Relaxed structures: amorphous Ge38Ga29Se33

A learned potential made each cell by melting and quenching, and DFT then relaxed it at 0 K.

A cell of the glass, with its volume free (Ga28Ge37Se32), relaxed in r2SCAN+rVV10:
97
Lattice="13.354 0 0 0 13.354 0 0 0 13.354" pbc="T T T"
Se 0.222 1.208 0.119
Se 0.989 10.896 0.445
Ga 2.187 13.144 0.486
Se 4.876 4.949 0.8
Ga 10.233 7.195 0.752
Ge 6.555 8.003 1.078
Ga 4.289 8.978 1.221
Ga 8.908 2.637 1.434
Ge 10.097 9.678 1.367
Ge 3.285 3.305 1.512
Ge 7.072 12.354 1.584
Ge 11.151 3.492 1.836
Se 2.313 7.359 1.755
Ge 7.779 9.946 2.082
Ge 3.494 0.916 2.157
Ga 12.661 1.645 2.301
Ga 6.617 5.894 2.425
Se 8.901 0.359 2.528
Ge 0.538 8.928 2.573
Se 6.944 3.386 2.744
Se 9.188 6.425 3.024
Se 11.586 10.816 3.119
Ge 5.249 12.904 3.066
Ge 4.351 10.602 3.176
Ga 11.151 5.067 3.612
Ge 2.532 4.26 3.776
Ge 12.72 7.019 3.814
Ge 12.266 13.114 3.861
Ge 2.076 10.259 4.045
Ga 1.847 6.657 4.101
Se 0.73 2.678 4.248
Ge 2.301 0.798 4.255
Ga 7.892 1.944 4.428
Ge 7.953 9.733 4.475
Se 5.591 6.398 4.672
Ga 7.826 7.387 4.894
Ge 0.972 12.236 4.952
Ga 10.251 10.185 5.113
Ge 6.062 0.525 5.206
Ge 5.726 10.257 5.24
Se 3.98 3.758 5.753
Se 11.814 8.214 5.775
Se 2.362 8.418 5.762
Se 11.295 4.198 5.906
Ga 11.255 0.548 5.964
Ge 3.892 1.323 5.993
Ge 9.624 2.356 6.084
Ga 4.806 8.275 6.155
Ge 6.374 12.032 6.776
Se 8.354 6.229 6.945
Ga 10.723 6.344 6.978
Se 10.762 11.657 6.955
Ga 0.977 12.658 7.375
Se 12.959 1.236 7.482
Se 0.583 4.821 7.826
Ga 8.516 11.719 7.932
Ga 2.925 4.378 7.956
Ge 3.133 0.346 8.123
Ga 8.961 2.446 8.432
Ge 5.367 8.085 8.527
Se 6.809 3.525 8.555
Ge 5.047 12.377 8.801
Ge 3.744 6.418 9.096
Ga 7.659 7.375 9.069
Ge 0.337 10.988 9.081
Se 11.255 6.69 9.248
Se 9.051 9.592 9.219
Ge 3.43 2.442 9.305
Se 1.648 7.8 9.269
Ga 12.428 8.781 9.291
Se 8.789 0.2 9.625
Ga 4.908 10.133 9.792
Se 11.023 2.995 9.982
Ge 13.244 4.206 10.007
Ga 2.311 10.035 10.188
Ge 6.46 0.367 10.348
Ge 5.597 2.663 10.458
Se 12.546 12.548 10.467
Se 1.497 2.351 10.727
Ge 7.95 5.847 11.006
Se 3.796 6.066 11.427
Ga 8.615 9.707 11.611
Ga 9.731 4.254 11.656
Ga 5.857 4.737 11.798
Ga 1.159 7.503 11.785
Se 12.193 8.613 11.813
Se 6.156 10.309 11.924
Se 3.726 13.173 11.994
Ga 12.352 10.965 12.161
Ge 0.182 5.275 12.308
Se 8.309 2.459 12.534
Ge 6.076 12.66 12.543
Ge 2.682 9.378 12.639
Ge 8.241 7.572 12.707
Se 10.035 11.37 12.948
Ga 1.534 3.358 13.045
Ge 11.347 5.121 13.345

A cell of the glass, with its volume free (Ga30Ge39Se34), relaxed in r2SCAN+rVV10:
103
Lattice="13.6147 0 0 0 13.6147 0 0 0 13.6147" pbc="T T T"
Ga 9.391 1.383 0.071
Se 10.252 3.776 0.142
Ga 1.607 9.226 0.123
Se 11.669 0.527 0.544
Se 7.499 11.26 0.63
Ga 3.703 6.283 0.746
Se 5.578 7.955 0.747
Se 13.612 10.986 0.694
Ga 5.108 10.412 0.779
Ge 13.389 5.762 0.94
Ga 1.641 12.841 0.947
Ge 7.484 0.126 1.179
Ga 5.141 4.357 1.16
Se 3.831 2.248 1.293
Ge 1.607 7.269 1.668
Ge 3.708 11.984 2.005
Ge 10.914 8.887 2.086
Ge 5.199 0.369 2.152
Ga 11.505 4.656 2.232
Se 0.839 0.875 2.613
Ga 8.803 10.261 2.562
Se 6.973 4.725 2.699
Ga 6.136 7 2.894
Ga 12.031 0.833 3.018
Se 10.192 6.563 3.034
Se 8.574 0.694 3.237
Se 11.519 12.146 3.557
Ge 0.545 7.671 3.926
Se 7.651 8.499 3.921
Ge 11.508 3.012 4.143
Ge 2.878 11.444 4.236
Ga 9.037 12.073 4.166
Se 4.232 7.388 4.319
Ge 5.78 1.216 4.366
Ga 1.931 0.018 4.661
Se 3.307 2.064 4.68
Ga 6.877 3.382 4.836
Ga 11.823 7.216 4.761
Ge 1.151 9.862 4.932
Se 1.522 5.64 5.068
Ga 5.756 9.161 5.192
Ga 12.913 11.41 5.409
Ge 9.267 3.239 5.451
Se 10.266 9.037 5.629
Ge 13.287 4.042 5.77
Ge 4.598 11.1 5.836
Ge 5.871 13.082 6.101
Se 0.106 13.605 6.315
Ge 8.231 12.579 6.42
Ga 4.756 6.512 6.633
Ge 5.525 4.259 6.718
Ge 11.92 5.781 6.764
Ge 8.685 1.302 6.968
Ge 3.59 2.682 7.001
Ge 9.614 5.112 7.028
Ga 8.914 7.469 7.066
Ge 11.48 10.499 7.117
Ge 1.767 9.233 7.257
Ga 2.562 6.945 7.433
Se 6.537 8.173 7.385
Ge 1.228 3.424 7.659
Ge 4.694 0.654 7.899
Se 10.776 0.704 8.102
Ge 3.74 10.498 8.063
Ga 9.802 11.925 8.238
Ge 13.191 9.268 8.366
Ga 0.949 13.208 8.598
Ge 6.768 1.558 8.761
Ge 12.899 6.728 8.796
Ge 6.423 4.007 8.964
Ge 1.378 5.485 9.018
Ge 3.266 12.659 9.089
Ge 8.779 4.335 9.196
Se 9.753 8.216 9.295
Se 0.424 1.96 9.473
Ge 5.35 9.151 9.58
Ga 9.997 2.25 9.833
Se 13.064 11.482 9.755
Ga 9.241 10.552 10.148
Ga 7.082 13.484 10.498
Ge 9.502 6.158 10.625
Se 6.856 10.957 10.621
Ge 12.111 3.044 10.665
Ge 11.881 5.566 10.674
Se 3.42 2.808 10.757
Ga 5.117 4.645 10.934
Ga 1.864 4.649 11.304
Se 9.326 0.487 11.399
Ga 3.27 12.514 11.509
Se 0.402 8.437 11.696
Se 3.552 6.372 11.842
Ga 12.862 10.606 12.011
Se 3.567 10.175 12.367
Se 10.454 10.468 12.351
Se 5.437 13.483 12.351
Se 1.566 0.272 12.453
Ga 4.699 2.097 12.646
Ge 12.365 6.9 12.627
Se 8.472 6.991 12.593
Se 6.521 3.751 12.764
Ga 12.365 2.616 13.028
Ge 10.389 8.203 13.394
Se 0.902 3.843 13.515

A cell of the glass, with its volume free (Ga28Ge37Se32), relaxed in r2SCAN+rVV10:
97
Lattice="13.2921 0 0 0 13.2921 0 0 0 13.2921" pbc="T T T"
Ge 9.414 4.017 0.111
Ge 3.003 11.962 0.061
Ga 8.69 10.546 0.332
Se 10.511 8.82 0.516
Se 0.581 7.533 0.617
Se 2.573 9.687 0.575
Ga 2.737 6.199 0.702
Ge 13.278 3.738 0.949
Ge 6.422 0.853 0.973
Ga 5.234 12.068 1.067
Ge 1.536 0.22 1.256
Ge 4.731 2.492 1.628
Se 4.744 7.088 1.803
Ge 12.456 0.049 1.937
Ge 5.889 4.74 1.956
Se 1.797 4.679 2.418
Ga 11.947 2.447 2.539
Ge 9.488 3.049 2.493
Se 9.033 11.738 2.464
Ga 8.166 0.936 2.592
Ga 3.584 9.143 2.698
Ga 10.329 8.254 2.812
Ga 0.522 6.701 2.923
Ge 3.136 1.144 2.984
Se 7.908 8.18 3.043
Se 11.419 6.095 3.344
Ge 5.081 10.992 3.282
Ge 7.71 4.437 3.722
Ge 7.428 10.464 3.822
Ga 11.986 12.102 3.958
Se 2.123 7.959 4.274
Se 11.562 9.66 4.346
Ge 4.575 13.017 4.511
Se 13.238 3.186 4.576
Se 6.873 0.621 4.759
Ga 2.19 2.095 4.997
Ga 7.708 6.633 4.962
Se 0.951 11.627 5.033
Se 10.377 0.073 5.215
Se 4.085 3.722 5.252
Ga 6.51 2.983 5.365
Ga 11.656 1.948 5.818
Ga 11.339 6.126 5.859
Se 5.687 7.226 6.108
Ga 1.098 9.318 6.077
Se 7.967 10.765 6.093
Ga 10.096 9.725 6.287
Se 10.261 3.834 6.523
Ga 1.466 0.169 6.558
Se 9.397 7.338 6.646
Se 1.24 5.428 6.734
Ga 4.006 0.114 6.982
Ge 13.092 7.312 7.051
Ga 4.916 5.162 7.173
Se 3.261 9.967 7.299
Se 12.924 1.214 7.712
Ge 6.532 3.472 7.829
Ge 2.979 6.093 8.199
Se 11.291 10.612 8.27
Ge 6.581 8.562 8.368
Se 9.231 0.889 8.61
Ge 4.85 1.798 8.582
Ge 2.437 11.916 8.602
Ga 11.345 12.994 8.892
Ge 10.124 3.182 8.966
Ga 2.891 8.328 9.048
Se 7.2 11.299 9.317
Ge 2.654 2.505 9.448
Ga 12.532 7.173 9.424
Ge 8.068 4.385 9.533
Ga 0.323 10.918 9.495
Ga 8.034 6.898 9.716
Ge 2.415 4.848 10.158
Ge 12.208 3.124 10.386
Se 10.364 7.665 10.417
Se 4.92 8.265 10.374
Se 0.911 8.795 10.449
Ga 8.179 13.03 10.64
Ge 0.754 1.493 10.708
Ge 0.059 5.288 10.701
Ga 5.542 10.617 10.912
Ge 3.613 12.158 10.933
Ge 12.799 12.728 10.865
Ge 4.56 1.171 11.025
Ge 7.626 3.512 11.775
Ge 6.866 1.263 11.943
Se 9.852 11.707 11.885
Ge 3.812 5.146 12.115
Se 7.605 7.075 12.275
Se 11.022 2.371 12.423
Ga 10.131 6.451 12.642
Ge 3.642 2.777 12.738
Ge 6.195 5.181 12.768
Ga 11.608 13.079 12.947
Ge 1.351 2.124 13.012
Ge 12.553 5.708 12.98
Se 6.358 10.132 13.239

A cell of the glass, with its volume free (Ga30Ge39Se34), relaxed in r2SCAN+rVV10:
103
Lattice="13.5891 0 0 0 13.5891 0 0 0 13.5891" pbc="T T T"
Ge 1.144 13.336 0.008
Ga 8.684 8.464 0.196
Se 11.728 5.54 0.357
Ga 11.766 10.961 0.508
Ga 6.057 3.058 0.554
Ge 5.975 12.294 0.734
Ga 12.158 13.425 0.936
Se 2.027 11.207 1.068
Ge 8.404 12.2 1.202
Se 8.691 2.941 1.32
Ga 12.989 7.496 1.349
Se 2.146 4.338 1.604
Ge 9.811 0.679 1.729
Ge 1.782 6.822 1.717
Ga 10.337 4.663 2.247
Se 5.573 6.192 2.201
Se 0.427 0.61 2.406
Ge 4.559 4.001 2.365
Ge 4.116 11.765 2.445
Se 4.741 9.448 2.532
Ge 8.248 8.495 2.615
Ge 11.684 11.107 3.01
Ge 9.229 10.762 3.074
Ge 12.573 8.856 3.33
Se 12.004 3.11 3.374
Ge 9.517 6.604 3.539
Ge 2.956 8.099 3.527
Ga 0.746 3.943 3.614
Se 6.961 13.528 3.902
Ga 9.295 0.809 4.177
Ge 12.706 13.122 4.288
Ge 1.078 9.404 4.448
Ga 6.639 8.256 4.536
Se 0.657 6.066 4.593
Ge 4.364 3.19 4.793
Se 2.047 2.328 4.936
Se 7.676 5.896 4.939
Ge 11.201 7.662 4.918
Ge 3.644 12.448 4.891
Ge 1.204 11.851 5.042
Ge 8.163 11.591 5.13
Ga 5.153 0.847 5.262
Ge 4.459 7.367 5.351
Ga 11.564 3.607 5.758
Se 9.22 2.863 5.9
Ge 12.306 5.892 6.121
Se 9.904 12.975 6.134
Se 10.447 9.471 6.217
Ge 6.76 9.945 6.308
Ge 4.461 5.151 6.409
Ga 4.521 10.815 6.541
Ge 1.152 8.815 6.836
Ga 8.166 4.885 7.052
Ge 3.536 8.687 7.156
Se 6.423 0.583 7.325
Ga 1.549 2.946 7.301
Se 0.57 11.118 7.434
Ga 8.864 1.06 7.642
Ge 12.781 2.745 7.671
Se 2.288 5.211 7.666
Ga 0.098 6.827 7.873
Se 12.51 0.419 8.002
Ge 6.054 4.379 8.223
Se 10.054 5.954 8.333
Ga 9.8 8.424 8.258
Ge 7.533 9.165 8.543
Se 3.012 1.538 8.671
Se 4.28 12.035 8.724
Ga 5.497 2.099 9.005
Se 8.06 11.448 9.246
Ga 2.064 11.425 9.374
Ga 3.835 8.066 9.504
Se 11.456 9.637 9.708
Ga 12.415 3.821 9.858
Ga 9.032 1.357 10.089
Ga 2.639 5.993 10.095
Ge 6.692 5.64 10.212
Ge 6.138 8.016 10.235
Ga 12.781 0.354 10.342
Se 13.474 6.133 10.259
Ga 6.011 12.158 10.52
Se 2.061 9.356 10.608
Ga 9.106 5.455 10.674
Ge 6.673 0.938 10.858
Ga 2.471 2.113 10.941
Ga 9.824 11.165 10.906
Se 10.258 3.347 11.033
Se 0.549 12.169 11.09
Se 10.589 13.497 11.326
Se 0.084 2.359 11.485
Ga 11.796 8.084 11.526
Se 3.177 4.27 11.781
Ge 5.599 4.69 12.239
Se 3.486 0.431 12.352
Ge 5.456 10.753 12.494
Ge 10.039 6.778 12.57
Ge 6.607 8.625 12.566
Ga 3.165 9.985 12.768
Ge 5.778 0.879 13.144
Se 13.267 9.164 13.14
Se 2.897 7.458 13.205
Ge 9.524 10.676 13.222
Ge 5.224 6.803 13.481

A cell of the glass, with its volume free (Ga28Ge37Se32), relaxed in r2SCAN+rVV10:
97
Lattice="13.2497 0 0 0 13.2497 0 0 0 13.2497" pbc="T T T"
Ge 2.374 4.793 0.071
Ge 1.18 7.021 0.164
Se 3.558 11.882 0.205
Se 7.833 6.498 0.399
Ga 1.252 11.353 0.36
Se 3.788 7.909 0.628
Ge 7.131 10.436 0.619
Ge 9.516 9.791 0.747
Se 7.215 12.894 0.923
Se 0.371 0.308 0.995
Ga 5.233 1.106 1.381
Se 7.142 2.761 1.779
Ga 11.077 3.554 1.785
Ga 5.925 7.4 1.757
Ga 11.428 12.783 1.786
Ge 2.249 3.468 2.12
Se 0.789 9.8 2.159
Ge 0.131 6.37 2.402
Ga 2.896 8.693 2.699
Se 9.678 5.209 2.831
Ge 6.556 9.509 2.807
Ga 8.111 0.836 2.95
Ge 3.282 1.329 2.908
Se 10.479 1.482 2.948
Ge 0.004 3.936 2.976
Ge 10.234 9.367 3.22
Ga 11.295 7.103 3.531
Se 4.418 10.515 3.495
Ga 7.424 4.332 3.613
Ge 3.352 5.039 3.649
Ge 5.603 5.928 3.587
Ge 11.579 11.345 3.754
Se 1.891 6.95 4.12
Ga 0.756 11.449 4.054
Ge 1.41 0.51 4.361
Ge 8.192 9.496 4.672
Se 4.691 1.908 4.926
Ge 8.213 0.064 5.332
Ga 12.645 3.647 5.469
Ge 10.684 12.877 5.458
Ge 11.425 5.86 5.635
Ga 3.305 0.022 5.827
Ga 3.463 3.905 5.769
Ga 5.749 6.945 5.812
Ge 7.907 3.826 5.948
Ge 4.79 11.263 5.872
Se 1.141 9.849 5.954
Ge 7.254 11.259 6.153
Ge 7.922 7.765 6.437
Ge 11.936 1.436 6.72
Ge 9.246 5.734 6.684
Se 5.729 4.613 6.81
Se 3.614 7.277 6.989
Se 1.379 3.804 7.122
Ga 3.388 9.704 7.062
Se 10.922 10.846 7.088
Ge 8.155 1.691 7.153
Se 12.461 7.366 7.194
Ge 0.032 10.954 7.794
Ga 0.425 0.173 8.019
Se 2.825 0.758 8.161
Ga 0.405 5.745 8.341
Se 6.171 1.416 8.546
Ge 10.117 1.231 8.611
Ge 7.721 10.983 8.623
Ge 7.736 8.54 8.803
Ga 6.118 3.802 9.063
Ga 9.719 5.73 9.056
Ge 9.945 11.961 9.066
Se 11.764 4.377 9.266
Ga 4.033 6.909 9.401
Se 3.136 10.144 9.454
Ga 0.809 9.405 9.61
Ga 3.998 12.447 9.638
Se 3.86 4.402 9.74
Se 1.566 7.047 10.049
Se 9.903 8.044 9.977
Se 12.707 0.565 10.347
Ge 8.076 4.469 10.317
Ge 6.217 11.717 10.397
Ge 6.041 7.854 10.54
Ge 8.98 2.23 10.81
Ga 7.057 0.672 11.045
Ga 11.572 11.718 10.984
Ge 3.201 0.242 11.698
Se 1.015 3.579 11.653
Ga 11.926 4.313 11.654
Ge 6.607 5.758 11.751
Se 13.178 10.083 11.824
Ge 5.445 9.907 11.992
Ga 1.009 1.219 12.076
Ga 4.494 4.522 12.127
Se 5.019 1.889 12.231
Ga 9.706 7.816 12.459
Se 10.669 2.487 12.625
Se 11.665 6.335 12.902
Se 10.234 12.006 13.04

A cell of the glass, with its volume free (Ga30Ge39Se34), relaxed in r2SCAN+rVV10:
103
Lattice="13.5664 0 0 0 13.5664 0 0 0 13.5664" pbc="T T T"
Ge 1.57 8.767 0.002
Se 10.648 10.665 0.393
Ge 2.726 0.61 0.646
Ge 8.706 8.997 0.586
Ga 9.996 13.071 0.877
Ga 12.201 7.015 1.34
Ga 12.867 3.021 1.382
Ga 3.23 4.174 1.565
Ge 8.999 4.624 1.691
Ge 9.806 7.041 1.652
Ge 1.604 2.389 1.904
Ge 4.717 10.377 1.892
Ga 7.184 10.435 1.885
Se 5.932 7.203 2.062
Ga 0.497 8.366 2.114
Se 13.434 11.053 2.124
Se 7.971 12.845 2.112
Ge 3.516 12.485 2.235
Se 11.317 1.106 2.26
Ga 6.792 5.092 2.508
Se 2.278 6.165 2.608
Se 12.287 4.968 2.844
Se 5.209 3.31 2.852
Ge 9.389 2.431 3.297
Ge 1.583 11.785 3.657
Ga 4.202 7.202 3.763
Se 5.046 13.43 3.829
Ga 9.705 7.94 3.906
Ga 11.822 11.449 3.881
Ga 9.415 11.925 3.897
Ga 0.728 4.926 4.154
Se 8.148 9.806 4.176
Ge 1.754 2.764 4.287
Ge 4.296 9.565 4.284
Ga 0.553 8.478 4.525
Ga 3.966 3.508 4.962
Se 11.711 9.163 4.957
Se 11.139 2.996 5.26
Ge 2.13 10.122 5.349
Se 8.666 6.358 5.509
Ge 12.975 12.926 5.535
Ge 1.377 0.814 5.59
Se 4.682 5.729 5.687
Se 8.78 13.502 5.669
Ge 3.754 0.023 5.829
Se 0.766 6.502 6.108
Ga 5.8 10.417 6.129
Ga 11.036 0.707 6.324
Ga 10.141 4.788 6.617
Se 4.923 2.009 6.706
Ga 7.84 11.566 6.964
Ga 3.057 6.552 7.354
Ga 11.816 9.771 7.466
Ge 13.402 11.629 7.548
Ge 4.354 11.936 7.507
Ga 8.313 7.69 7.646
Se 5.897 8.274 7.581
Ge 2.17 10.881 7.686
Se 1.139 1.655 7.81
Ga 12.858 7.64 7.94
Ge 9.411 9.873 7.88
Se 8.67 3.57 8.115
Se 11.319 5.87 8.516
Ga 3.339 2.426 8.59
Ge 12.838 3.738 8.559
Ge 2.792 8.683 8.61
Ge 6.416 12.683 8.641
Se 10.794 0.392 8.816
Ge 3.329 4.809 9.132
Ga 8.095 5.824 9.204
Ge 10.647 2.811 9.391
Ge 13.136 13.136 9.456
Se 6.921 1.15 9.732
Se 5.774 4.753 9.773
Ge 4.989 8.937 9.802
Se 0.776 8.085 9.855
Ge 8.752 10.042 10.232
Ge 6.458 10.924 10.3
Se 3.457 0.768 10.43
Se 12.629 11.026 10.789
Ge 0.25 3.322 10.921
Ga 1.021 0.975 10.997
Ge 2.128 4.88 11.281
Se 9.162 6.143 11.391
Se 3.335 11.02 11.58
Ga 10.357 11.307 11.605
Ge 9.929 3.095 11.816
Ga 7.396 0.284 11.875
Ge 8.098 8.303 11.871
Ga 1.1 6.907 12.047
Ge 5.631 7.84 11.983
Ge 5.759 5.335 12.129
Se 9.914 0.359 12.158
Ga 1.04 10.892 12.395
Ga 4.206 1.789 12.583
Se 12.334 6.229 12.562
Se 6.518 11.766 12.558
Ge 12.211 3.783 12.706
Ge 3.79 4.139 12.824
Ge 7.818 4.038 13.016
Se 0.683 13.322 13.131
Ge 3.939 9.33 13.281
Se 6.562 1.779 13.553
